Relaxed structures from a DFT study of the coincidence interface of Ir(111) with Ti-terminated TiN(111)

They can include metastable forms and reference structures, such as a clean host or a free molecule. Learned potentials proposed many of the starting structures, and made any amorphous part.

A periodic cell (Ir97N39Ti52), relaxed in r2SCAN with the first 42 atoms held:
188
Lattice="10.8748 0 0 -5.4374 9.4178 0 5.4374 -3.1393 22.7769" pbc="T T T"
Ir 8.178 -0.072 1.118
Ir 2.766 0.041 1.113
Ir 5.526 -0.007 1.13
Ir 10.873 -0.001 1.079
Ir 4.107 2.336 1.07
Ir 1.284 2.368 1.118
Ir 6.795 2.388 1.07
Ir 9.453 2.374 1.113
Ir 2.667 4.632 1.13
Ir 5.405 4.69 1.07
Ir 8.114 4.789 1.13
Ir 4.088 6.999 1.113
Ir 6.845 7.118 1.118
Ir -0.072 4.736 1.253
Ir 1.368 6.987 1.253
Ir -1.302 7.109 1.253
N 8.325 -2.415 20.524
N 14.237 -1.001 20.524
N 6.295 -0.256 20.533
N 10.056 3.412 20.524
N 2.066 4.091 20.533
N 7.945 5.579 20.533
N -0.002 6.277 20.5
N 11.258 -1.698 20.553
N 9.211 0.513 20.553
N 12.149 1.181 20.553
N 4.222 1.892 20.59
N 7.121 2.71 20.59
N 4.963 4.812 20.59
Ti 9.967 -2.892 21.706
Ti 12.946 -2.128 21.718
Ti 5.066 -1.48 21.709
Ti 7.995 -0.733 21.718
Ti 10.873 -0.001 21.693
Ti 13.829 0.66 21.706
Ti 5.984 1.402 21.706
Ti 8.822 2.229 21.706
Ti 11.678 2.857 21.718
Ti 3.658 3.531 21.706
Ti 6.664 4.481 21.706
Ti 9.62 5.127 21.709
Ti 1.621 5.767 21.709
Ir -0.035 1.577 3.369
Ir 2.693 1.588 3.359
Ir 5.451 1.59 3.366
Ir 8.152 1.575 3.366
Ir -1.416 3.94 3.405
Ir 1.311 3.915 3.4
Ir 4.059 3.92 3.369
Ir 6.773 3.962 3.368
Ir -2.734 6.341 3.4
Ir -0.011 6.294 3.445
Ir 2.733 6.258 3.408
Ir 5.436 6.307 3.369
Ir 1.391 8.629 3.4
Ir 4.09 8.636 3.376
Ir -4.089 8.677 3.369
Ir -1.35 8.689 3.399
Ir 1.335 0.826 5.562
Ir 4.061 0.834 5.579
Ir 6.783 0.815 5.585
Ir 9.495 0.81 5.574
Ir -0.038 3.157 5.587
Ir 2.699 3.165 5.585
Ir 5.421 3.168 5.589
Ir 8.122 3.162 5.592
Ir -1.39 5.524 5.602
Ir 1.347 5.51 5.6
Ir 4.077 5.511 5.594
Ir 6.78 5.526 5.591
Ir -2.737 7.901 5.584
Ir -0.012 7.887 5.595
Ir 2.721 7.868 5.588
Ir 5.434 7.88 5.574
Ir 10.854 0.05 7.782
Ir 2.679 0.053 7.769
Ir 5.422 0.057 7.785
Ir 8.152 0.052 7.786
Ir 1.333 2.38 7.787
Ir 4.058 2.387 7.81
Ir 6.778 2.401 7.815
Ir 9.49 2.398 7.805
Ir -0.031 4.736 7.779
Ir 2.701 4.728 7.796
Ir 5.409 4.744 7.816
Ir 8.116 4.755 7.804
Ir -1.402 7.12 7.771
Ir 1.348 7.104 7.774
Ir 4.065 7.105 7.79
Ir 6.759 7.114 7.795
Ir 4.036 -0.681 9.939
Ir 6.812 -0.707 9.935
Ir -0.075 6.333 9.889
Ir 2.721 6.294 9.949
Ir 9.518 -0.742 10.003
Ir 12.204 -0.709 10.016
Ir 2.686 1.624 10.023
Ir 5.427 1.63 10.027
Ir 8.134 1.637 10.032
Ir 10.828 1.624 10.035
Ir 1.299 3.938 9.969
Ir 4.051 3.941 10.027
Ir 6.755 3.982 10.022
Ir 9.45 3.984 10.008
Ir 5.408 6.315 10.025
Ir 8.095 6.363 9.996
Ir 5.399 -1.494 11.979
Ir 1.308 5.556 12.005
Ir 8.15 -1.514 12.139
Ir 9.476 5.619 12.164
Ir 13.576 -1.457 12.265
Ir 4.1 0.839 12.346
Ir 6.818 0.829 12.3
Ir 2.632 3.187 12.315
Ir 5.428 3.184 12.331
Ir 8.122 3.261 12.309
Ir 10.802 3.254 12.344
Ir 4.009 5.503 12.285
Ir 6.745 5.598 12.311
Ir 10.852 -1.502 12.36
Ir 9.494 0.815 12.38
Ir 12.177 0.865 12.36
Ir 1.151 7.127 14.033
Ti 4.473 -1.287 14.327
Ti 1.94 5.021 14.346
Ti 10.878 -0.04 14.536
Ti 2.801 0.705 14.519
Ti 5.815 1.444 14.517
Ti 8.815 2.162 14.497
Ti 3.906 3.451 14.495
Ti 6.714 4.267 14.498
Ti 9.692 4.959 14.518
Ti 4.616 6.47 14.501
Ti 7.402 7.156 14.496
Ti 8.1 -0.516 14.554
Ti 0.86 2.675 14.555
N 9.149 6.71 15.621
N 9.621 -1.237 15.687
N 12.512 -0.554 15.69
N 4.584 0.224 15.696
N 7.528 1.011 15.719
N 10.451 1.64 15.724
N 2.553 2.343 15.729
N 5.487 3.092 15.743
N 8.389 3.844 15.687
N 0.473 4.455 15.683
N 3.409 5.208 15.708
N 6.244 5.96 15.701
N 6.779 -1.788 15.925
Ti 0.049 6.288 16.762
Ti 11.276 -1.726 16.89
Ti 3.335 -1.003 16.888
Ti 6.273 -0.204 16.945
Ti 9.224 0.488 16.933
Ti 12.144 1.153 16.92
Ti 4.185 1.89 16.907
Ti 7.137 2.664 16.889
Ti 10.059 3.347 16.888
Ti 2.117 4.035 16.928
Ti 5.043 4.771 16.886
Ti 7.945 5.53 16.86
Ti 2.966 6.952 16.892
N 12.962 -2.205 18.113
N 5.013 -1.467 18.092
N 7.96 -0.722 18.13
N 10.879 -0.029 18.134
N 2.937 0.688 18.134
N 8.791 2.178 18.142
N 11.723 2.865 18.127
N 6.704 4.337 18.143
N 9.645 5.078 18.075
N 1.678 5.769 18.088
N 4.599 6.491 18.13
N 5.864 1.457 18.153
N 3.779 3.594 18.151
Ti 6.688 -1.938 19.33
Ti 12.549 -0.513 19.337
Ti 10.471 1.692 19.341
Ti 11.302 4.588 19.341
Ti 9.206 6.741 19.341
Ti 9.606 -1.208 19.351
Ti 4.604 0.224 19.375
Ti 7.546 0.98 19.372
Ti 2.514 2.383 19.361
Ti 5.44 3.126 19.389
Ti 8.368 3.875 19.367
Ti 3.339 5.298 19.366
Ti 6.256 6.04 19.351

A periodic cell (Ir97N39Ti52), relaxed in r2SCAN with the first 42 atoms held:
188
Lattice="10.8748 0 0 -5.4374 9.4178 0 5.4374 -3.1393 22.7769" pbc="T T T"
Ir 8.178 -0.072 1.118
Ir 2.765 0.041 1.113
Ir 5.526 -0.006 1.13
Ir 10.873 -0.001 1.079
Ir 4.106 2.336 1.07
Ir 1.284 2.369 1.118
Ir 6.794 2.389 1.07
Ir 9.452 2.375 1.113
Ir 2.666 4.633 1.13
Ir 5.405 4.69 1.07
Ir 8.114 4.789 1.13
Ir 4.088 6.999 1.113
Ir 6.844 7.119 1.118
Ir -0.073 4.736 1.253
Ir 1.368 6.987 1.253
Ir -1.302 7.11 1.253
N 8.325 -2.415 20.524
N 14.237 -1 20.524
N 6.295 -0.256 20.533
N 10.056 3.413 20.524
N 2.066 4.091 20.533
N 7.945 5.58 20.533
N -0.002 6.278 20.5
N 11.258 -1.697 20.553
N 9.211 0.514 20.553
N 12.149 1.181 20.553
N 4.222 1.892 20.59
N 7.121 2.711 20.59
N 4.963 4.812 20.59
Ti 9.967 -2.892 21.706
Ti 12.946 -2.127 21.718
Ti 5.066 -1.48 21.709
Ti 7.994 -0.733 21.718
Ti 10.873 -0.001 21.693
Ti 13.829 0.66 21.706
Ti 5.984 1.403 21.706
Ti 8.822 2.229 21.706
Ti 11.678 2.858 21.718
Ti 3.658 3.531 21.706
Ti 6.664 4.481 21.706
Ti 9.62 5.128 21.709
Ti 1.62 5.768 21.709
Ir -0.026 1.557 3.375
Ir 2.702 1.57 3.369
Ir 5.459 1.571 3.371
Ir 8.16 1.556 3.369
Ir -1.407 3.921 3.408
Ir 1.319 3.898 3.406
Ir 4.066 3.902 3.371
Ir 6.781 3.942 3.371
Ir 2.741 6.24 3.408
Ir -2.724 6.323 3.406
Ir -0.002 6.278 3.449
Ir 5.444 6.29 3.369
Ir 1.398 8.612 3.406
Ir 4.099 8.617 3.375
Ir -4.079 8.659 3.375
Ir -1.341 8.673 3.408
Ir 1.351 0.79 5.574
Ir 4.079 0.802 5.595
Ir 6.797 0.785 5.595
Ir 9.511 0.775 5.574
Ir -0.021 3.128 5.596
Ir 2.716 3.135 5.595
Ir 5.435 3.138 5.595
Ir 8.137 3.132 5.595
Ir -1.374 5.495 5.608
Ir 1.362 5.481 5.608
Ir 4.09 5.481 5.595
Ir 6.792 5.495 5.595
Ir 2.736 7.836 5.596
Ir 5.444 7.849 5.574
Ir -2.721 7.869 5.596
Ir 0.006 7.858 5.608
Ir 2.715 0.012 7.799
Ir 5.454 0.016 7.806
Ir 8.17 0.006 7.794
Ir 10.873 -0.001 7.795
Ir 1.355 2.336 7.794
Ir 4.082 2.348 7.825
Ir 9.503 2.346 7.799
Ir 6.796 2.362 7.825
Ir -0.012 4.687 7.785
Ir 2.722 4.683 7.806
Ir 5.428 4.705 7.825
Ir 8.13 4.716 7.806
Ir -1.375 7.082 7.785
Ir 1.381 7.064 7.785
Ir 4.088 7.058 7.799
Ir 6.781 7.073 7.794
Ir -0.002 6.278 9.878
Ir 6.838 -0.779 9.995
Ir 9.53 -0.804 10.022
Ir 12.239 -0.762 10.022
Ir 4.094 -0.75 9.977
Ir 2.721 1.572 10.036
Ir 5.454 1.581 10.044
Ir 8.149 1.571 10.036
Ir 10.848 1.563 10.022
Ir 1.341 3.882 9.995
Ir 4.077 3.901 10.044
Ir 6.775 3.934 10.044
Ir 9.473 3.921 9.977
Ir 2.739 6.244 9.977
Ir 5.436 6.272 10.036
Ir 8.127 6.312 9.995
Ir 5.48 -1.578 12.06
Ir 1.328 5.457 12.06
Ir 9.497 5.536 12.06
Ir 8.193 -1.632 12.27
Ir 10.901 -1.547 12.339
Ir 13.625 -1.505 12.27
Ir 9.519 0.748 12.339
Ir 4.141 0.788 12.33
Ir 12.198 0.797 12.339
Ir 10.799 3.135 12.27
Ir 8.118 3.193 12.33
Ir 4.047 5.434 12.33
Ir 6.847 0.747 12.369
Ir 2.659 3.112 12.369
Ir 5.435 3.138 12.352
Ir 6.801 5.556 12.369
Ir -0.002 6.278 14.096
Ti 4.677 -0.955 14.321
Ti 9.359 4.529 14.321
Ti 2.269 5.842 14.321
Ti 7.925 -0.699 14.522
Ti 10.873 -0.001 14.523
Ti 2.776 0.833 14.502
Ti 5.816 1.528 14.539
Ti 8.762 1.989 14.502
Ti 0.866 2.901 14.522
Ti 3.85 3.614 14.539
Ti 6.639 4.273 14.539
Ti 4.768 6.594 14.502
Ti 7.514 7.214 14.522
N 6.725 -1.939 15.604
N 0.394 4.56 15.604
N 9.188 6.794 15.604
N 9.625 -1.195 15.672
N 12.531 -0.484 15.672
N 7.481 0.961 15.728
N 10.462 1.677 15.672
N 2.527 2.456 15.728
N 6.298 5.999 15.728
N 4.554 0.367 15.763
N 5.435 3.138 15.783
N 8.276 3.761 15.763
N 3.476 5.287 15.763
Ti -0.002 6.278 16.813
Ti 11.296 -1.687 16.895
Ti 3.331 -0.929 16.884
Ti 6.277 -0.252 16.876
Ti 9.201 0.476 16.895
Ti 12.121 1.209 16.895
Ti 4.172 1.958 16.927
Ti 7.089 2.635 16.927
Ti 10.01 3.35 16.884
Ti 2.078 4.104 16.876
Ti 5.044 4.823 16.927
Ti 7.95 5.563 16.876
Ti 2.965 6.995 16.884
N 12.968 -2.179 18.104
N 5.013 -1.46 18.079
N 7.939 -0.726 18.104
N 10.873 -0.001 18.12
N 2.918 0.722 18.133
N 8.787 2.166 18.133
N 11.711 2.902 18.104
N 9.629 5.072 18.079
N 1.664 5.803 18.079
N 4.601 6.527 18.133
N 5.847 1.437 18.152
N 3.756 3.633 18.152
N 6.703 4.346 18.152
Ti 14.64 -2.664 19.331
Ti 6.682 -1.932 19.331
Ti 9.601 -1.201 19.338
Ti 12.548 -0.502 19.338
Ti 10.469 1.7 19.338
Ti 11.295 4.594 19.331
Ti 4.612 0.229 19.359
Ti 7.542 0.97 19.359
Ti 2.503 2.398 19.359
Ti 5.435 3.138 19.422
Ti 8.366 3.88 19.359
Ti 3.327 5.306 19.359
Ti 6.26 6.048 19.359

A slab (Ir96N39Ti52), relaxed in r2SCAN with the first 42 atoms held:
187
Lattice="10.8748 0 0 -5.4374 9.4178 0 0 0 33.6479" pbc="T T F"
N -0.819 3.412 12.529
N 2.066 4.091 12.538
N -2.929 5.58 12.538
N -0.002 6.277 12.505
N 2.888 7.003 12.529
N -2.075 8.417 12.529
N 0.858 9.162 12.538
N 9.211 0.513 12.558
N 1.275 1.181 12.558
N 4.222 1.892 12.595
N 7.122 2.71 12.595
N 4.963 4.812 12.595
N 5.821 7.72 12.558
Ti 2.955 0.66 13.711
Ti 5.984 1.402 13.711
Ti 8.822 2.229 13.711
Ti 0.803 2.858 13.723
Ti 3.658 3.531 13.711
Ti 6.665 4.481 13.711
Ti -1.255 5.127 13.714
Ti 1.621 5.767 13.714
Ti 4.53 6.526 13.711
Ti -3.366 7.29 13.723
Ti -0.371 7.938 13.714
Ti 2.557 8.684 13.723
Ti 5.436 9.417 13.698
Ir 8.104 1.493 15.912
Ir -0.032 1.551 15.852
Ir 2.677 1.65 15.912
Ir -1.349 3.86 15.895
Ir 1.407 3.979 15.9
Ir -2.697 6.206 15.9
Ir -0.002 6.277 15.861
Ir 2.766 6.319 15.895
Ir 5.526 6.272 15.912
Ir 1.284 8.647 15.9
Ir 4.107 8.614 15.852
Ir -4.08 8.667 15.852
Ir -1.422 8.653 15.895
Ir 5.365 1.597 16.035
Ir 6.806 3.848 16.035
Ir 4.136 3.97 16.035
Ti 2.926 0.724 6.555
Ti 5.853 1.449 6.561
Ti 8.781 2.172 6.555
Ti 0.835 2.896 6.554
Ti 3.764 3.621 6.561
Ti 6.689 4.344 6.561
Ti -1.257 5.068 6.554
Ti 1.673 5.796 6.554
Ti 4.6 6.518 6.555
Ti -3.349 7.243 6.554
Ti -0.422 7.969 6.554
Ti 2.508 8.693 6.554
Ti 5.436 9.417 6.551
N 4.6 0.241 7.659
N 7.527 0.968 7.658
N -0.418 1.69 7.654
N 2.511 2.412 7.658
N 5.436 3.138 7.663
N 8.362 3.863 7.659
N 0.418 4.586 7.654
N 3.345 5.31 7.659
N 6.269 6.034 7.658
N -1.677 6.76 7.654
N 1.253 7.487 7.654
N 4.179 8.21 7.654
N -3.766 8.932 7.654
Ti 9.2 0.485 8.865
Ti 1.256 1.205 8.865
Ti 4.186 1.93 8.877
Ti 7.107 2.66 8.877
Ti -0.841 3.381 8.867
Ti 2.088 4.099 8.866
Ti 5.014 4.825 8.877
Ti -2.933 5.557 8.866
Ti -0.002 6.277 8.86
Ti 2.926 6.998 8.867
Ti 5.851 7.725 8.865
Ti -2.09 8.452 8.867
Ti 0.84 9.177 8.866
N 2.93 0.717 10.117
N 5.858 1.452 10.127
N 8.785 2.179 10.117
N 0.842 2.892 10.111
N 3.765 3.616 10.127
N 6.685 4.347 10.127
N -1.258 5.07 10.105
N 1.672 5.793 10.105
N 4.591 6.518 10.117
N -3.355 7.239 10.111
N -0.419 7.969 10.105
N 2.508 8.701 10.111
N 5.436 9.417 10.114
Ti -0.408 1.696 11.341
Ti 4.168 8.216 11.341
Ti -3.766 8.919 11.341
Ti 4.614 0.233 11.363
Ti 7.544 0.978 11.357
Ti 2.511 2.393 11.357
Ti 5.436 3.138 11.398
Ti 8.362 3.879 11.363
Ti 0.424 4.587 11.354
Ti 3.331 5.302 11.363
Ti 6.253 6.044 11.357
Ti -1.679 6.754 11.354
Ti 1.249 7.492 11.354
Ir 1.345 0.803 18.157
Ir 4.034 0.782 18.197
Ir 6.757 0.759 18.193
Ir 9.503 0.763 18.157
Ir 5.436 3.138 18.235
Ir 8.177 3.102 18.197
Ir 0.007 3.152 18.161
Ir 2.714 3.183 18.193
Ir -1.341 5.479 18.177
Ir 1.359 5.517 18.177
Ir 4.096 5.53 18.197
Ir 6.835 5.472 18.193
Ir -2.713 7.832 18.161
Ir -0.024 7.836 18.177
Ir 2.7 7.848 18.161
Ir 5.459 7.848 18.157
Ir 8.152 0 20.385
Ir -1.349 2.342 20.387
Ir 6.797 2.344 20.406
Ir 1.36 2.354 20.385
Ir 4.068 2.356 20.406
Ir -2.708 4.693 20.395
Ir 0.009 4.705 20.386
Ir 2.723 4.726 20.395
Ir 5.443 4.714 20.406
Ir -1.369 7.055 20.386
Ir 1.355 7.073 20.386
Ir 4.08 7.079 20.387
Ir 6.795 7.06 20.385
Ir -2.737 9.412 20.387
Ir -0.021 9.413 20.395
Ir 5.436 9.417 20.375
Ir -0.001 1.566 22.616
Ir 2.713 1.566 22.617
Ir 5.435 1.566 22.618
Ir 8.158 1.566 22.617
Ir -1.359 3.921 22.61
Ir 1.357 3.922 22.61
Ir 4.075 3.925 22.618
Ir 6.797 3.924 22.618
Ir -2.721 6.278 22.61
Ir -0.002 6.277 22.604
Ir 2.717 6.28 22.61
Ir 5.435 6.282 22.617
Ir -4.082 8.632 22.616
Ir -1.364 8.631 22.61
Ir 1.358 8.632 22.61
Ir 4.078 8.634 22.616
Ir 1.357 0.783 24.825
Ir 4.074 0.783 24.822
Ir 6.794 0.783 24.821
Ir 9.515 0.783 24.825
Ir 0 3.138 24.821
Ir 2.716 3.139 24.821
Ir 5.436 3.138 24.823
Ir 8.156 3.137 24.822
Ir -1.359 5.491 24.818
Ir 1.358 5.495 24.818
Ir 4.076 5.495 24.822
Ir 6.796 5.492 24.821
Ir -2.722 7.845 24.821
Ir -0.004 7.846 24.818
Ir 2.716 7.849 24.821
Ir 5.436 7.848 24.825
Ir 5.434 -0.001 26.992
Ir 8.153 0.001 26.994
Ir 1.36 2.353 26.994
Ir 4.076 2.353 26.994
Ir 6.795 2.354 26.994
Ir 9.515 2.354 26.993
Ir 0 4.708 26.99
Ir 2.718 4.709 26.992
Ir 5.435 4.708 26.994
Ir 8.155 4.706 26.992
Ir -1.362 7.061 26.99
Ir 1.357 7.064 26.99
Ir 4.075 7.063 26.993
Ir 6.794 7.06 26.994
Ir -2.721 9.415 26.993
Ir 5.436 9.417 26.996

A slab (Ir96N39Ti52, net moment 8.4 μB), relaxed in r2SCAN with the first 42 atoms held:
187
Lattice="10.8748 0 0 -5.4374 9.4178 0 0 0 33.6479" pbc="T T F"
N -0.82 3.412 12.529
N 2.065 4.091 12.538
N -2.931 5.579 12.538
N -0.003 6.277 12.505
N 2.886 7.002 12.529
N -2.076 8.417 12.529
N 0.856 9.161 12.538
N 9.21 0.513 12.558
N 1.273 1.18 12.558
N 4.221 1.892 12.595
N 7.12 2.71 12.595
N 4.962 4.812 12.595
N 5.82 7.72 12.558
Ti 2.953 0.66 13.711
Ti 5.983 1.402 13.711
Ti 8.821 2.228 13.711
Ti 0.802 2.857 13.723
Ti 3.657 3.531 13.711
Ti 6.663 4.481 13.711
Ti -1.256 5.127 13.714
Ti 1.619 5.767 13.714
Ti 4.529 6.525 13.711
Ti -3.367 7.29 13.723
Ti -0.373 7.937 13.714
Ti 2.556 8.684 13.723
Ti 5.434 9.416 13.698
Ir 8.103 1.493 15.912
Ir -0.033 1.551 15.852
Ir 2.675 1.649 15.912
Ir -1.35 3.859 15.895
Ir 1.406 3.979 15.9
Ir -2.698 6.206 15.9
Ir -0.003 6.277 15.861
Ir 2.764 6.319 15.895
Ir 5.525 6.271 15.912
Ir 1.283 8.647 15.9
Ir 4.105 8.614 15.852
Ir -4.081 8.667 15.852
Ir -1.423 8.653 15.895
Ir 5.364 1.596 16.035
Ir 6.804 3.847 16.035
Ir 4.135 3.97 16.035
Ti 0.835 2.896 6.55
Ti -3.35 7.242 6.55
Ti 2.506 8.693 6.55
Ti 5.434 9.416 6.547
Ti 2.924 0.724 6.551
Ti 5.852 1.448 6.557
Ti 8.78 2.171 6.551
Ti 3.762 3.621 6.557
Ti 6.688 4.345 6.557
Ti -1.259 5.067 6.55
Ti 1.672 5.795 6.55
Ti 4.599 6.518 6.551
Ti -0.423 7.969 6.55
N 4.599 0.242 7.662
N 7.526 0.968 7.662
N -0.419 1.69 7.657
N 2.509 2.411 7.662
N 5.434 3.138 7.666
N 8.36 3.862 7.662
N 0.416 4.585 7.658
N 3.344 5.31 7.662
N 6.267 6.034 7.662
N -1.678 6.76 7.658
N 1.252 7.486 7.658
N 4.178 8.21 7.657
N -3.768 8.931 7.657
Ti 9.199 0.484 8.865
Ti 1.254 1.204 8.865
Ti 4.184 1.93 8.877
Ti 7.105 2.659 8.877
Ti -0.843 3.381 8.867
Ti 2.087 4.099 8.866
Ti 5.013 4.824 8.877
Ti -2.935 5.556 8.866
Ti -0.003 6.277 8.86
Ti 2.925 6.998 8.867
Ti 5.85 7.725 8.865
Ti -2.092 8.453 8.867
Ti 0.838 9.176 8.866
N 2.929 0.716 10.114
N 5.856 1.452 10.123
N 8.784 2.179 10.114
N 0.84 2.892 10.107
N 3.763 3.615 10.123
N 6.683 4.346 10.123
N -1.259 5.07 10.102
N 1.67 5.793 10.102
N 4.59 6.518 10.114
N -3.356 7.239 10.107
N -0.421 7.968 10.102
N 2.506 8.7 10.107
N 5.434 9.416 10.111
Ti -0.409 1.695 11.344
Ti 4.168 8.216 11.344
Ti -3.768 8.919 11.344
Ti 4.613 0.233 11.366
Ti 7.542 0.978 11.359
Ti 2.509 2.392 11.359
Ti 5.434 3.138 11.399
Ti 8.36 3.879 11.366
Ti 0.423 4.586 11.356
Ti 3.33 5.301 11.366
Ti 6.251 6.044 11.359
Ti -1.681 6.754 11.356
Ti 1.249 7.492 11.356
Ir 1.344 0.803 18.157
Ir 4.033 0.782 18.197
Ir 6.756 0.759 18.193
Ir 9.502 0.763 18.157
Ir 5.434 3.138 18.235
Ir 8.175 3.102 18.197
Ir 0.006 3.152 18.161
Ir 2.713 3.183 18.193
Ir -1.342 5.479 18.178
Ir 1.358 5.517 18.178
Ir 4.094 5.53 18.197
Ir 6.834 5.472 18.193
Ir -2.714 7.832 18.161
Ir -0.025 7.836 18.178
Ir 2.699 7.847 18.161
Ir 5.457 7.848 18.157
Ir 8.151 0 20.385
Ir -1.35 2.341 20.387
Ir 6.795 2.344 20.406
Ir 1.358 2.354 20.385
Ir 4.066 2.356 20.406
Ir -2.709 4.693 20.395
Ir 0.007 4.705 20.386
Ir 2.722 4.726 20.395
Ir 5.441 4.714 20.406
Ir -1.37 7.054 20.386
Ir 1.353 7.072 20.386
Ir 4.079 7.078 20.387
Ir 6.793 7.059 20.385
Ir -2.738 9.412 20.387
Ir -0.022 9.413 20.395
Ir 5.434 9.416 20.375
Ir -0.003 1.566 22.616
Ir 2.712 1.566 22.618
Ir 5.434 1.566 22.618
Ir 8.157 1.566 22.618
Ir -1.36 3.921 22.611
Ir 1.356 3.922 22.61
Ir 4.073 3.924 22.618
Ir 6.796 3.923 22.618
Ir -2.722 6.278 22.61
Ir -0.003 6.277 22.604
Ir 2.716 6.28 22.611
Ir 5.434 6.282 22.618
Ir -4.084 8.632 22.616
Ir -1.365 8.631 22.611
Ir 1.357 8.631 22.61
Ir 4.077 8.633 22.616
Ir 1.355 0.783 24.825
Ir 4.073 0.782 24.822
Ir 6.793 0.782 24.822
Ir 9.513 0.783 24.825
Ir -0.001 3.138 24.822
Ir 2.715 3.139 24.822
Ir 5.434 3.138 24.823
Ir 8.155 3.136 24.822
Ir -1.361 5.491 24.819
Ir 1.356 5.494 24.819
Ir 4.075 5.495 24.822
Ir 6.795 5.492 24.822
Ir -2.723 7.845 24.822
Ir -0.005 7.846 24.819
Ir 2.714 7.848 24.822
Ir 5.434 7.848 24.825
Ir 8.152 0 26.995
Ir 1.358 2.353 26.995
Ir 4.075 2.353 26.993
Ir 6.794 2.353 26.993
Ir 9.513 2.353 26.994
Ir -0.001 4.707 26.99
Ir 2.717 4.709 26.992
Ir 5.434 4.708 26.993
Ir 8.153 4.706 26.992
Ir -1.363 7.06 26.99
Ir 1.355 7.063 26.99
Ir 4.074 7.063 26.994
Ir 6.792 7.06 26.995
Ir -2.722 9.415 26.994
Ir -0.005 9.417 26.992
Ir 5.434 9.416 26.997
